Relaxed structures from a DFT study of a neutral Sb atom on Si's site in Cl-covered Si(110)

They can include metastable forms and reference structures, such as a clean host or a free molecule. Learned potentials proposed many of the starting structures, and made any amorphous part.

A slab (Cl12H12SbSi107, net moment 1 μB), relaxed in r2SCAN+rVV10 with the first 24 atoms held:
132
Lattice="11.5311 0 0 0 10.8716 0 0 0 30" pbc="T T F"
H 0 0.499 6
H 3.844 0.499 6
H 7.687 0.499 6
H 1.922 3.578 6
H 5.766 3.578 6
H 9.609 3.578 6
H 0 5.934 6
H 3.844 5.934 6
H 7.687 5.934 6
H 1.922 9.014 6
H 5.766 9.014 6
H 9.609 9.014 6
Si 0 1.359 7.217
Si 3.844 1.359 7.217
Si 7.687 1.359 7.217
Si 1.922 2.718 7.217
Si 5.766 2.718 7.217
Si 9.609 2.718 7.217
Si 0 6.795 7.217
Si 3.844 6.795 7.217
Si 7.687 6.795 7.217
Si 1.922 8.154 7.217
Si 5.766 8.154 7.217
Si 9.609 8.154 7.217
Si 0 -0.001 9.129
Si 1.922 4.077 9.133
Si 5.766 4.078 9.127
Si 9.609 4.077 9.133
Si 0 5.435 9.129
Si 3.843 5.435 9.128
Si 7.688 5.435 9.128
Si 1.921 9.513 9.132
Si 5.766 9.513 9.132
Si 9.61 9.513 9.132
Si 3.843 10.87 9.129
Si 7.688 10.87 9.129
Si 0 1.359 11.046
Si 3.843 1.358 11.047
Si 7.688 1.358 11.047
Si 5.766 2.716 11.042
Si 0 6.794 11.047
Si 3.843 6.797 11.045
Si 7.688 6.797 11.045
Si 1.922 2.717 11.054
Si 9.609 2.717 11.054
Si 1.921 8.154 11.054
Si 5.766 8.155 11.055
Si 9.61 8.154 11.054
Si 0 0.001 12.967
Si 3.842 0 12.969
Si 7.689 0 12.969
Si 1.922 4.076 12.979
Si 5.766 4.077 12.958
Si 9.609 4.076 12.979
Si 0 5.434 12.965
Si 3.843 5.436 12.961
Si 7.688 5.436 12.961
Si 1.921 9.512 12.98
Si 5.766 9.512 12.981
Si 9.61 9.512 12.98
Si 0 1.363 14.883
Si 3.843 1.36 14.887
Si 7.689 1.36 14.887
Si 1.921 2.722 14.909
Si 5.766 2.718 14.876
Si 9.61 2.722 14.909
Si 0 6.791 14.884
Si 3.842 6.793 14.88
Si 7.689 6.793 14.88
Si 1.92 8.151 14.906
Si 5.766 8.15 14.906
Si 9.611 8.151 14.906
Si 0 0.001 16.795
Si 1.919 4.076 16.843
Si 5.766 4.079 16.793
Si 9.612 4.076 16.843
Si 0 5.443 16.807
Si 3.841 5.435 16.795
Si 7.69 5.435 16.795
Si 1.918 9.511 16.835
Si 5.766 9.51 16.835
Si 9.613 9.511 16.835
Si 3.841 10.865 16.801
Si 7.69 10.865 16.801
Si 0 1.346 18.715
Si 3.841 1.354 18.711
Si 7.69 1.354 18.711
Si 5.765 2.693 18.692
Si 0 6.815 18.716
Si 3.836 6.812 18.697
Si 7.695 6.812 18.697
Si 1.919 2.703 18.772
Si 9.612 2.703 18.772
Si 1.925 8.169 18.78
Si 5.765 8.154 18.77
Si 9.606 8.169 18.78
Si 3.868 0.008 20.628
Si 7.663 0.008 20.628
Si 5.765 4.093 20.552
Si 0 5.404 20.579
Si 3.844 5.405 20.556
Si 7.687 5.405 20.556
Si 0 10.831 20.603
Si 1.922 4.075 20.698
Si 9.609 4.075 20.698
Si 1.945 9.526 20.732
Si 5.765 9.519 20.708
Si 9.586 9.526 20.732
Si 0 6.78 22.437
Si 3.862 6.752 22.445
Si 7.669 6.752 22.445
Si 0 1.344 22.456
Si 3.818 1.362 22.525
Si 7.713 1.362 22.525
Si 1.904 2.652 22.588
Si 9.627 2.652 22.588
Si 1.936 8.049 22.588
Si 9.595 8.049 22.588
Si 5.765 8.069 22.568
Sb 5.765 2.969 22.98
Cl 0 0.222 24.169
Cl 3.754 0.211 24.206
Cl 7.777 0.211 24.206
Cl 3.941 5.619 24.162
Cl 7.59 5.619 24.162
Cl 0 5.678 24.161
Cl 5.765 8.623 24.549
Cl 1.912 3.187 24.575
Cl 9.619 3.187 24.575
Cl 1.925 8.54 24.588
Cl 9.606 8.54 24.588
Cl 5.766 2.868 25.449

A slab (Cl12H12SbSi107, net moment 0.9 μB), relaxed in r2SCAN+rVV10 with the first 24 atoms held:
132
Lattice="11.5311 0 0 0 10.8716 0 0 0 30" pbc="T T F"
H 0 0.499 6
H 3.844 0.499 6
H 7.687 0.499 6
H 1.922 3.578 6
H 5.766 3.578 6
H 9.609 3.578 6
H 0 5.934 6
H 3.844 5.934 6
H 7.687 5.934 6
H 1.922 9.014 6
H 5.766 9.014 6
H 9.609 9.014 6
Si 0 1.359 7.217
Si 3.844 1.359 7.217
Si 7.687 1.359 7.217
Si 1.922 2.718 7.217
Si 5.766 2.718 7.217
Si 9.609 2.718 7.217
Si 0 6.795 7.217
Si 3.844 6.795 7.217
Si 7.687 6.795 7.217
Si 1.922 8.154 7.217
Si 5.766 8.154 7.217
Si 9.609 8.154 7.217
Si 1.922 4.077 9.132
Si 5.766 4.078 9.129
Si 9.609 4.077 9.132
Si 0 5.434 9.128
Si 3.844 5.435 9.128
Si 7.688 5.435 9.128
Si 1.921 9.513 9.132
Si 5.766 9.513 9.132
Si 9.61 9.513 9.132
Si 0 10.87 9.128
Si 3.844 10.869 9.128
Si 7.688 10.869 9.128
Si 0.001 1.36 11.044
Si 3.844 1.359 11.044
Si 7.688 1.359 11.044
Si 5.766 2.715 11.045
Si 0.001 6.796 11.043
Si 3.844 6.798 11.043
Si 7.688 6.798 11.043
Si 1.924 2.716 11.052
Si 9.609 2.716 11.052
Si 1.922 8.154 11.053
Si 5.766 8.154 11.053
Si 9.61 8.154 11.053
Si 0.002 0.002 12.962
Si 3.844 0.001 12.963
Si 7.69 0.001 12.963
Si 1.924 4.077 12.972
Si 5.767 4.08 12.962
Si 9.61 4.077 12.972
Si 0.002 5.433 12.957
Si 3.844 5.438 12.957
Si 7.69 5.438 12.957
Si 1.923 9.513 12.976
Si 5.767 9.514 12.977
Si 9.612 9.513 12.976
Si 0.003 1.371 14.871
Si 3.844 1.367 14.875
Si 7.693 1.367 14.875
Si 1.923 2.721 14.898
Si 5.769 2.715 14.883
Si 9.614 2.721 14.898
Si 0.003 6.795 14.867
Si 3.845 6.803 14.869
Si 7.692 6.803 14.869
Si 1.919 8.15 14.898
Si 9.618 8.15 14.898
Si 5.768 8.152 14.902
Si 0.004 0.019 16.785
Si 1.922 4.082 16.826
Si 5.77 4.096 16.788
Si 9.619 4.083 16.826
Si 0.005 5.449 16.787
Si 3.841 5.444 16.781
Si 7.699 5.445 16.781
Si 1.912 9.516 16.822
Si 5.77 9.517 16.825
Si 9.628 9.516 16.822
Si 3.839 10.863 16.778
Si 7.701 10.864 16.778
Si 5.772 2.61 18.607
Si 3.816 1.344 18.688
Si 7.729 1.345 18.688
Si 0.007 1.375 18.698
Si 0.007 6.816 18.692
Si 3.841 6.844 18.658
Si 7.704 6.844 18.659
Si 1.926 2.728 18.763
Si 9.619 2.728 18.763
Si 1.917 8.18 18.772
Si 5.772 8.169 18.766
Si 9.628 8.18 18.773
Si 0.008 0.003 20.588
Si 0.008 5.435 20.571
Si 3.702 5.549 20.578
Si 7.846 5.549 20.579
Si 3.85 10.868 20.594
Si 7.697 10.868 20.593
Si 1.903 4.084 20.701
Si 9.645 4.084 20.7
Si 1.926 9.535 20.721
Si 5.774 9.544 20.696
Si 9.622 9.535 20.721
Sb 5.774 4.071 20.755
Si 0.009 6.794 22.439
Si 3.804 1.331 22.491
Si 7.745 1.331 22.49
Si 0.009 1.379 22.451
Si 3.844 6.853 22.473
Si 7.705 6.854 22.474
Si 1.924 2.681 22.6
Si 9.625 2.681 22.6
Si 1.908 8.111 22.621
Si 5.774 8.127 22.576
Si 9.641 8.111 22.621
Si 5.775 2.495 22.822
Cl 0.008 5.654 24.141
Cl 3.916 5.651 24.131
Cl 7.634 5.652 24.133
Cl 3.718 0.193 24.193
Cl 7.83 0.192 24.192
Cl 0.009 0.26 24.167
Cl 1.943 3.189 24.598
Cl 9.605 3.189 24.598
Cl 1.864 8.562 24.635
Cl 5.774 8.647 24.573
Cl 9.686 8.562 24.635
Cl 5.775 3.081 24.778

A slab (Cl12H12SbSi107, net moment 1 μB), relaxed in r2SCAN+rVV10 with the first 24 atoms held:
132
Lattice="11.5311 0 0 0 10.8716 0 0 0 30" pbc="T T F"
H 0 0.499 6
H 3.844 0.499 6
H 7.687 0.499 6
H 1.922 3.578 6
H 5.766 3.578 6
H 9.609 3.578 6
H 0 5.934 6
H 3.844 5.934 6
H 7.687 5.934 6
H 1.922 9.014 6
H 5.766 9.014 6
H 9.609 9.014 6
Si 0 1.359 7.217
Si 3.844 1.359 7.217
Si 7.687 1.359 7.217
Si 1.922 2.718 7.217
Si 5.766 2.718 7.217
Si 9.609 2.718 7.217
Si 0 6.795 7.217
Si 3.844 6.795 7.217
Si 7.687 6.795 7.217
Si 1.922 8.154 7.217
Si 5.766 8.154 7.217
Si 9.609 8.154 7.217
Si 1.923 4.079 9.131
Si 5.766 4.08 9.126
Si 9.609 4.079 9.131
Si 0 5.435 9.129
Si 3.844 5.436 9.129
Si 7.688 5.436 9.129
Si 1.922 9.513 9.132
Si 5.766 9.512 9.132
Si 9.61 9.513 9.132
Si 0 10.87 9.128
Si 3.844 10.869 9.128
Si 7.688 10.868 9.128
Si 0 1.365 11.042
Si 3.843 1.359 11.043
Si 7.688 1.359 11.043
Si 5.766 2.716 11.039
Si 0 6.795 11.047
Si 3.843 6.797 11.046
Si 7.689 6.797 11.046
Si 1.924 2.719 11.051
Si 9.608 2.719 11.051
Si 1.921 8.155 11.054
Si 5.766 8.155 11.055
Si 9.61 8.155 11.054
Si 0 0.01 12.959
Si 3.841 0.001 12.962
Si 7.689 0.001 12.962
Si 1.922 4.078 12.973
Si 5.765 4.082 12.957
Si 9.608 4.078 12.973
Si -0.001 5.429 12.961
Si 3.841 5.436 12.963
Si 7.689 5.436 12.963
Si 1.915 9.523 12.972
Si 5.765 9.519 12.979
Si 9.615 9.523 12.972
Si 3.836 1.36 14.88
Si 7.692 1.36 14.88
Si 11.529 1.361 14.883
Si 1.916 2.724 14.903
Si 5.764 2.711 14.866
Si 9.611 2.724 14.903
Si 3.832 6.813 14.867
Si 7.696 6.814 14.867
Si 11.529 6.786 14.876
Si 1.904 8.161 14.892
Si 5.764 8.16 14.903
Si 9.623 8.161 14.892
Si 5.763 4.207 16.666
Si 11.527 0.005 16.799
Si 1.915 4.082 16.834
Si 9.609 4.082 16.834
Si 11.527 5.444 16.803
Si 3.807 5.474 16.788
Si 7.717 5.475 16.787
Si 1.903 9.501 16.834
Si 5.761 9.511 16.835
Si 9.621 9.501 16.834
Si 3.828 10.842 16.772
Si 7.697 10.842 16.771
Si 3.675 1.244 18.717
Si 7.844 1.246 18.716
Si 11.525 1.362 18.714
Si 3.836 6.809 18.714
Si 7.683 6.81 18.713
Si 11.525 6.802 18.719
Si 1.886 2.74 18.777
Sb 5.759 2.733 18.8
Si 9.633 2.74 18.778
Si 1.914 8.16 18.784
Si 5.76 8.157 18.773
Si 9.606 8.16 18.784
Si 11.524 5.427 20.611
Si 3.807 5.46 20.62
Si 7.709 5.459 20.619
Si 3.823 10.827 20.641
Si 7.694 10.827 20.64
Si 11.524 10.859 20.608
Si 1.913 4.095 20.717
Si 9.604 4.095 20.717
Si 1.898 9.509 20.736
Si 5.758 9.523 20.706
Si 9.619 9.51 20.735
Si 5.758 4.225 20.922
Si 3.831 1.373 22.476
Si 7.686 1.373 22.476
Si 11.524 1.37 22.466
Si 3.826 6.829 22.485
Si 7.691 6.829 22.484
Si 11.524 6.784 22.492
Si 1.911 2.665 22.59
Si 9.606 2.665 22.591
Si 1.895 8.096 22.628
Si 5.758 8.104 22.587
Si 9.621 8.096 22.627
Si 5.758 2.657 22.672
Cl 3.803 0.283 24.209
Cl 7.712 0.284 24.209
Cl 11.524 0.296 24.207
Cl 3.868 5.71 24.2
Cl 7.648 5.71 24.199
Cl 11.522 5.71 24.233
Cl 1.921 3.208 24.575
Cl 9.595 3.207 24.576
Cl 1.891 8.633 24.615
Cl 9.624 8.634 24.614
Cl 5.758 8.661 24.569
Cl 5.758 3.149 24.667

A slab (Cl12H12SbSi107, net moment 1 μB), relaxed in r2SCAN+rVV10 with the first 24 atoms held:
132
Lattice="11.5311 0 0 0 10.8716 0 0 0 30" pbc="T T F"
H 0 0.499 6
H 3.844 0.499 6
H 7.687 0.499 6
H 1.922 3.578 6
H 5.766 3.578 6
H 9.609 3.578 6
H 0 5.934 6
H 3.844 5.934 6
H 7.687 5.934 6
H 1.922 9.014 6
H 5.766 9.014 6
H 9.609 9.014 6
Si 0 1.359 7.217
Si 3.844 1.359 7.217
Si 7.687 1.359 7.217
Si 1.922 2.718 7.217
Si 5.766 2.718 7.217
Si 9.609 2.718 7.217
Si 0 6.795 7.217
Si 3.844 6.795 7.217
Si 7.687 6.795 7.217
Si 1.922 8.154 7.217
Si 5.766 8.154 7.217
Si 9.609 8.154 7.217
Si 0 -0.001 9.129
Si 1.923 4.077 9.131
Si 5.766 4.081 9.122
Si 9.608 4.077 9.131
Si 0 5.431 9.126
Si 3.843 5.435 9.128
Si 7.689 5.435 9.128
Si 1.921 9.512 9.133
Si 5.766 9.513 9.134
Si 9.61 9.512 9.133
Si 3.843 10.869 9.129
Si 7.689 10.869 9.129
Si 0 1.366 11.042
Si 3.841 1.359 11.047
Si 7.69 1.359 11.047
Si 5.765 2.713 11.034
Si 0 6.786 11.043
Si 3.842 6.796 11.046
Si 7.689 6.796 11.046
Si 1.916 8.146 11.05
Si 9.615 8.146 11.05
Si 1.922 2.718 11.051
Si 9.609 2.718 11.051
Si 5.765 8.149 11.056
Si 5.765 4.085 12.939
Si -0.001 0.013 12.959
Si 1.917 4.072 12.979
Si 9.612 4.072 12.979
Si -0.001 5.437 12.968
Si 3.836 5.436 12.964
Si 7.693 5.436 12.964
Si 1.905 9.509 12.967
Si 5.765 9.508 12.978
Si 9.624 9.509 12.967
Si 3.833 10.855 12.954
Si 7.697 10.855 12.954
Si 5.764 2.589 14.737
Si 3.809 1.322 14.878
Si 7.718 1.322 14.878
Si 11.529 1.355 14.889
Si 1.917 2.713 14.907
Si 9.61 2.714 14.907
Si 3.828 6.827 14.857
Si 7.698 6.827 14.856
Si 11.529 6.792 14.888
Si 1.904 8.167 14.903
Si 5.763 8.157 14.908
Si 9.622 8.167 14.903
Si 11.527 0.001 16.81
Si 1.889 4.053 16.848
Si 9.634 4.053 16.848
Si 11.527 5.441 16.811
Si 3.677 5.559 16.808
Si 7.846 5.559 16.807
Si 1.914 9.505 16.85
Si 5.762 9.507 16.844
Si 9.609 9.505 16.85
Si 3.838 10.865 16.814
Si 7.685 10.865 16.813
Sb 5.762 4.063 16.856
Si 3.807 1.325 18.744
Si 7.712 1.325 18.744
Si 11.525 1.356 18.724
Si 11.526 6.794 18.728
Si 1.913 2.708 18.79
Si 9.607 2.708 18.79
Si 3.825 6.829 18.756
Si 7.695 6.828 18.756
Si 1.9 8.163 18.8
Si 5.76 8.156 18.782
Si 9.62 8.163 18.8
Si 5.76 2.585 18.976
Si 3.831 5.408 20.612
Si 7.687 5.408 20.612
Si 11.525 5.41 20.611
Si 3.826 10.832 20.634
Si 7.693 10.832 20.634
Si 11.525 10.861 20.622
Si 1.912 4.079 20.718
Si 9.607 4.079 20.718
Si 1.899 9.516 20.738
Si 5.759 9.519 20.712
Si 9.62 9.516 20.738
Si 5.759 4.092 20.78
Si 3.835 1.358 22.485
Si 7.683 1.358 22.485
Si 11.525 1.368 22.481
Si 3.836 6.793 22.47
Si 7.682 6.793 22.47
Si 11.524 6.779 22.481
Si 5.759 2.648 22.643
Si 1.917 2.654 22.598
Si 9.601 2.654 22.598
Si 1.908 8.075 22.603
Si 5.759 8.082 22.579
Si 9.61 8.076 22.603
Cl 3.816 0.285 24.228
Cl 7.701 0.284 24.227
Cl 11.524 0.284 24.216
Cl 3.86 5.712 24.208
Cl 7.658 5.713 24.208
Cl 11.524 5.711 24.225
Cl 1.923 3.208 24.58
Cl 5.759 3.172 24.632
Cl 9.594 3.207 24.58
Cl 1.912 8.623 24.586
Cl 5.759 8.646 24.558
Cl 9.606 8.623 24.586

A slab (Cl12H12SbSi107, net moment 1 μB), relaxed in r2SCAN+rVV10 with the first 24 atoms held:
132
Lattice="11.5311 0 0 0 10.8716 0 0 0 30" pbc="T T F"
H 0 0.499 6
H 3.844 0.499 6
H 7.687 0.499 6
H 1.922 3.578 6
H 5.766 3.578 6
H 9.609 3.578 6
H 0 5.934 6
H 3.844 5.934 6
H 7.687 5.934 6
H 1.922 9.014 6
H 5.766 9.014 6
H 9.609 9.014 6
Si 0 1.359 7.217
Si 3.844 1.359 7.217
Si 7.687 1.359 7.217
Si 1.922 2.718 7.217
Si 5.766 2.718 7.217
Si 9.609 2.718 7.217
Si 0 6.795 7.217
Si 3.844 6.795 7.217
Si 7.687 6.795 7.217
Si 1.922 8.154 7.217
Si 5.766 8.154 7.217
Si 9.609 8.154 7.217
Si -0.001 0.012 9.132
Si 1.916 4.076 9.133
Si 5.764 4.094 9.108
Si 9.613 4.076 9.133
Si -0.001 5.44 9.135
Si 3.834 5.438 9.135
Si 7.695 5.438 9.135
Si 1.908 9.514 9.126
Si 5.765 9.512 9.134
Si 9.622 9.515 9.126
Si 3.833 10.858 9.123
Si 7.696 10.858 9.123
Si 5.763 2.598 10.904
Si 3.809 1.327 11.049
Si 7.717 1.327 11.049
Si 3.826 6.831 11.031
Si 7.698 6.832 11.03
Si 11.528 1.36 11.061
Si 1.915 2.721 11.056
Si 9.609 2.721 11.056
Si 11.528 6.794 11.059
Si 1.901 8.172 11.054
Si 5.762 8.163 11.06
Si 9.622 8.172 11.054
Si 7.682 -0.001 12.991
Si 11.523 0.011 12.991
Si 1.884 4.061 12.99
Sb 5.758 4.075 13.002
Si 9.631 4.061 12.99
Si 11.522 5.447 12.991
Si 3.671 5.568 12.993
Si 7.845 5.568 12.99
Si 1.908 9.512 12.992
Si 5.758 9.514 12.989
Si 9.607 9.512 12.992
Si 3.833 10.87 12.991
Si 3.798 1.327 14.933
Si 7.708 1.328 14.932
Si 11.518 1.362 14.919
Si 1.906 2.721 14.924
Si 9.599 2.721 14.924
Si 7.69 6.834 14.95
Si 11.518 6.798 14.921
Si 1.892 8.174 14.93
Si 5.753 8.164 14.917
Si 9.614 8.173 14.93
Si 3.817 6.835 14.951
Si 5.752 2.594 15.101
Si 1.902 4.08 16.847
Si 9.597 4.079 16.846
Si 3.821 5.441 16.847
Si 7.678 5.441 16.847
Si 11.515 5.443 16.845
Si 5.749 9.515 16.844
Si 11.515 0.019 16.854
Si 5.749 4.092 16.896
Si 1.89 9.516 16.862
Si 9.609 9.516 16.861
Si 3.817 10.861 16.861
Si 7.682 10.861 16.861
Si 3.822 1.37 18.768
Si 7.672 1.37 18.768
Si 11.513 1.377 18.77
Si 1.904 2.721 18.769
Si 5.747 2.716 18.8
Si 9.59 2.721 18.769
Si 3.824 6.805 18.765
Si 7.67 6.804 18.764
Si 11.512 6.796 18.771
Si 1.898 8.148 18.774
Si 9.596 8.148 18.774
Si 5.747 8.151 18.761
Si 1.904 4.098 20.672
Si 5.746 4.1 20.7
Si 9.588 4.098 20.672
Si 3.824 5.426 20.669
Si 7.668 5.426 20.668
Si 11.512 5.42 20.673
Si 1.902 9.533 20.674
Si 5.746 9.535 20.663
Si 9.591 9.533 20.674
Si 3.824 10.861 20.67
Si 7.669 10.861 20.67
Si 11.512 10.862 20.668
Si 3.825 1.394 22.536
Si 7.668 1.394 22.536
Si 11.512 1.396 22.53
Si 1.904 2.689 22.533
Si 9.589 2.689 22.534
Si 3.825 6.836 22.527
Si 7.667 6.836 22.527
Si 11.512 6.829 22.533
Si 1.901 8.126 22.538
Si 5.746 8.13 22.526
Si 9.592 8.126 22.538
Si 5.746 2.691 22.56
Cl 3.812 0.584 24.416
Cl 7.68 0.585 24.417
Cl 11.512 0.588 24.411
Cl 1.902 3.484 24.42
Cl 9.59 3.484 24.421
Cl 3.838 6.02 24.405
Cl 7.655 6.019 24.404
Cl 11.511 6.026 24.416
Cl 1.9 8.91 24.43
Cl 5.746 8.925 24.413
Cl 9.592 8.911 24.429
Cl 5.746 3.458 24.459

A slab (Cl11H12SbSi107), relaxed in r2SCAN+rVV10 with the first 24 atoms held:
131
Lattice="11.5311 0 0 0 10.8716 0 0 0 30" pbc="T T F"
H 0 0.499 6
H 3.844 0.499 6
H 7.687 0.499 6
H 1.922 3.578 6
H 5.766 3.578 6
H 9.609 3.578 6
H 0 5.934 6
H 3.844 5.934 6
H 7.687 5.934 6
H 1.922 9.014 6
H 5.766 9.014 6
H 9.609 9.014 6
Si 0 1.359 7.217
Si 3.844 1.359 7.217
Si 7.687 1.359 7.217
Si 1.922 2.718 7.217
Si 5.766 2.718 7.217
Si 9.609 2.718 7.217
Si 0 6.795 7.217
Si 3.844 6.795 7.217
Si 7.687 6.795 7.217
Si 1.922 8.154 7.217
Si 5.766 8.154 7.217
Si 9.609 8.154 7.217
Si 0 -0.001 9.129
Si 1.922 4.077 9.131
Si 5.766 4.078 9.128
Si 9.609 4.077 9.131
Si 0 5.435 9.131
Si 3.844 5.435 9.129
Si 7.688 5.435 9.129
Si 1.921 9.513 9.131
Si 5.766 9.514 9.131
Si 9.61 9.513 9.131
Si 3.843 10.87 9.13
Si 7.688 10.87 9.13
Si 0 1.359 11.047
Si 3.843 1.358 11.05
Si 7.688 1.358 11.05
Si 5.765 2.716 11.045
Si 3.844 6.796 11.046
Si 7.687 6.796 11.046
Si 1.922 2.717 11.052
Si 9.609 2.717 11.052
Si 0 6.795 11.051
Si 1.921 8.154 11.052
Si 5.765 8.155 11.052
Si 9.61 8.154 11.052
Si 0 0 12.967
Si 3.842 0 12.973
Si 7.689 0 12.973
Si 1.922 4.077 12.974
Si 5.765 4.076 12.962
Si 9.609 4.077 12.974
Si 0 5.435 12.972
Si 3.844 5.436 12.963
Si 7.687 5.436 12.963
Si 1.921 9.511 12.976
Si 5.765 9.513 12.976
Si 9.61 9.511 12.976
Si 0 1.363 14.883
Si 3.842 1.36 14.894
Si 7.689 1.36 14.894
Si 1.921 2.722 14.9
Si 5.765 2.718 14.881
Si 9.61 2.722 14.9
Si 0 6.791 14.895
Si 3.843 6.793 14.883
Si 7.688 6.793 14.883
Si 1.92 8.151 14.9
Si 5.765 8.152 14.899
Si 9.61 8.151 14.9
Si 0 0.002 16.796
Si 1.919 4.075 16.831
Si 5.765 4.075 16.799
Si 9.612 4.075 16.831
Si 0 5.442 16.823
Si 3.842 5.434 16.799
Si 7.689 5.434 16.799
Si 1.918 9.513 16.823
Si 5.766 9.513 16.823
Si 9.613 9.512 16.823
Si 3.84 10.867 16.812
Si 7.691 10.867 16.812
Si 0 1.349 18.718
Si 3.841 1.353 18.731
Si 7.69 1.353 18.731
Si 5.765 2.693 18.699
Si 0 6.812 18.74
Si 3.836 6.811 18.702
Si 7.695 6.811 18.702
Si 5.765 8.154 18.748
Si 1.918 2.706 18.754
Si 9.613 2.706 18.754
Si 1.924 8.166 18.759
Si 9.607 8.166 18.759
Si 5.766 4.086 20.563
Si 0 5.421 20.631
Si 3.847 5.409 20.569
Si 7.684 5.409 20.569
Si 0 10.83 20.607
Si 3.863 0.006 20.657
Si 7.668 0.005 20.657
Si 1.92 4.085 20.668
Si 9.611 4.085 20.668
Si 1.945 9.527 20.695
Si 5.765 9.522 20.673
Si 9.587 9.527 20.695
Si 0 1.359 22.452
Si 3.869 1.418 22.517
Si 7.662 1.418 22.517
Si 1.914 2.658 22.537
Si 9.617 2.658 22.537
Si 0 6.816 22.499
Si 3.861 6.767 22.456
Si 7.671 6.767 22.456
Si 5.766 8.084 22.527
Si 1.945 8.08 22.556
Si 9.586 8.08 22.555
Sb 5.766 3.08 22.923
Cl -0.001 0.354 24.236
Cl 3.865 0.468 24.337
Cl 7.666 0.467 24.337
Cl 3.926 5.764 24.255
Cl 7.605 5.765 24.255
Cl 0 5.903 24.331
Cl 1.876 3.327 24.482
Cl 9.655 3.328 24.481
Cl 2.006 8.735 24.502
Cl 9.526 8.734 24.502
Cl 5.766 8.756 24.467
